Relaxed surfaces of MgTi2N3 (Immm)

Miller indices refer to the conventional cell with roughly a = 3.0 Å, b = 9.0 Å, c = 4.2 Å. A slab's termination, or an adsorbate's site, needn't be the most stable one. Unless it was free, the lattice is the bulk crystal's, which may come from another functional.

A (001) slab with H added as an adsorbate (HMg15N45Ti30), relaxed in r2SCAN with the first 54 atoms held:
91
Lattice="8.9873 0 0 0 9.062 0 0 0 23.1485" pbc="T T F"
Mg 0 0 6.027
Mg 2.996 0 6.027
Mg 5.992 0 6.027
N 1.498 1.624 6.098
N 4.494 1.624 6.098
N 7.489 1.624 6.098
N 1.498 4.531 6.065
N 4.494 4.531 6.065
N 7.489 4.531 6.065
N 1.498 7.438 6.098
N 4.494 7.438 6.098
N 7.489 7.438 6.098
Ti 0 3.017 6.251
Ti 2.996 3.017 6.251
Ti 5.992 3.017 6.251
Ti 0 6.045 6.251
Ti 2.996 6.045 6.251
Ti 5.992 6.045 6.251
N 0 0 8.194
N 2.996 0 8.194
N 5.992 0 8.194
Ti 1.498 1.444 8.239
Ti 4.494 1.444 8.239
Ti 7.489 1.444 8.239
N 0 2.982 8.184
N 2.996 2.982 8.184
N 5.992 2.982 8.184
Mg 1.498 4.531 8.234
Mg 4.494 4.531 8.234
Mg 7.489 4.531 8.234
N 0 6.08 8.184
N 2.996 6.08 8.184
N 5.992 6.08 8.184
Ti 1.498 7.618 8.239
Ti 4.494 7.618 8.239
Ti 7.489 7.618 8.239
Mg 0 0 10.324
Mg 2.996 0 10.324
Mg 5.992 0 10.324
N 1.498 1.556 10.324
N 4.494 1.556 10.324
N 7.489 1.556 10.324
Ti 0 3.035 10.324
Ti 2.996 3.035 10.324
Ti 5.992 3.035 10.324
N 1.498 4.531 10.324
N 4.494 4.531 10.324
N 7.489 4.531 10.324
Ti 0 6.027 10.324
Ti 2.996 6.027 10.324
Ti 5.992 6.027 10.324
N 1.498 7.506 10.324
N 4.494 7.506 10.324
N 7.489 7.506 10.324
Ti 1.498 1.465 12.329
Ti 4.493 1.448 12.41
Ti 7.49 1.448 12.41
Mg 1.498 4.531 12.417
Mg 4.497 4.537 12.406
Mg 7.486 4.537 12.406
Ti 1.498 7.622 12.408
Ti 4.501 7.612 12.411
Ti 7.482 7.612 12.411
N 0.012 0.014 12.46
N 2.983 0.014 12.46
N 5.991 0.001 12.457
N 0.002 2.983 12.481
N 2.994 2.983 12.481
N 5.991 2.985 12.461
N 0.002 6.081 12.462
N 2.994 6.081 12.462
N 5.992 6.078 12.467
Ti 5.991 3.005 14.392
Ti 3.061 3.086 14.406
Ti 8.921 3.086 14.407
Ti 0.01 6.044 14.396
Ti 2.986 6.044 14.396
Ti 5.992 6.042 14.403
N 1.498 7.44 14.544
N 4.494 1.629 14.556
N 7.488 1.629 14.556
N 1.498 4.537 14.599
N 4.481 4.528 14.584
N 7.502 4.528 14.584
N 4.498 7.445 14.553
N 7.485 7.445 14.553
Mg 3.02 9.035 14.613
Mg 8.963 9.035 14.613
Mg 5.991 9.059 14.622
N 1.498 1.563 14.826
H 1.498 1.599 15.853

A (001) slab with H added as an adsorbate (HMg15N45Ti30), relaxed in r2SCAN with the first 54 atoms held:
91
Lattice="8.9873 0 0 0 9.062 0 0 0 23.1485" pbc="T T F"
Mg 0 0 6.027
Mg 2.996 0 6.027
Mg 5.992 0 6.027
N 1.498 1.624 6.098
N 4.494 1.624 6.098
N 7.489 1.624 6.098
N 1.498 4.531 6.065
N 4.494 4.531 6.065
N 7.489 4.531 6.065
N 1.498 7.438 6.098
N 4.494 7.438 6.098
N 7.489 7.438 6.098
Ti 0 3.017 6.251
Ti 2.996 3.017 6.251
Ti 5.992 3.017 6.251
Ti 0 6.045 6.251
Ti 2.996 6.045 6.251
Ti 5.992 6.045 6.251
N 0 0 8.194
N 2.996 0 8.194
N 5.992 0 8.194
Ti 1.498 1.444 8.239
Ti 4.494 1.444 8.239
Ti 7.489 1.444 8.239
N 0 2.982 8.184
N 2.996 2.982 8.184
N 5.992 2.982 8.184
Mg 1.498 4.531 8.234
Mg 4.494 4.531 8.234
Mg 7.489 4.531 8.234
N 0 6.08 8.184
N 2.996 6.08 8.184
N 5.992 6.08 8.184
Ti 1.498 7.618 8.239
Ti 4.494 7.618 8.239
Ti 7.489 7.618 8.239
Mg 0 0 10.324
Mg 2.996 0 10.324
Mg 5.992 0 10.324
N 1.498 1.556 10.324
N 4.494 1.556 10.324
N 7.489 1.556 10.324
Ti 0 3.035 10.324
Ti 2.996 3.035 10.324
Ti 5.992 3.035 10.324
N 1.498 4.531 10.324
N 4.494 4.531 10.324
N 7.489 4.531 10.324
Ti 0 6.027 10.324
Ti 2.996 6.027 10.324
Ti 5.992 6.027 10.324
N 1.498 7.506 10.324
N 4.494 7.506 10.324
N 7.489 7.506 10.324
Ti 1.503 1.444 12.417
Ti 7.484 1.444 12.417
Ti 4.494 1.454 12.409
Mg 4.494 4.535 12.416
Mg 1.469 4.56 12.43
Mg 7.518 4.56 12.43
N 0 6.114 12.389
Ti 1.459 7.585 12.448
Ti 4.494 7.632 12.416
Ti 7.528 7.585 12.448
N 2.999 0 12.453
N 5.988 0 12.453
N 0 2.979 12.465
N 2.992 2.984 12.461
N 5.996 2.984 12.461
N 2.994 6.083 12.466
N 5.994 6.083 12.466
N 0 9.055 12.464
Ti 0 3.01 14.406
Ti 2.996 3.026 14.397
Ti 5.992 3.026 14.397
Ti 2.994 6.046 14.403
Ti 5.993 6.046 14.403
N 1.497 1.623 14.542
N 4.494 1.628 14.544
N 7.491 1.623 14.542
N 1.516 7.443 14.523
N 4.494 7.435 14.542
N 7.471 7.443 14.523
Mg 2.997 0.003 14.622
Mg 5.99 0.003 14.622
N 1.498 4.527 14.588
N 4.494 4.529 14.578
N 7.489 4.527 14.588
Mg 0 9.049 14.647
Ti 0 6.012 14.716
H 0 6.131 16.459
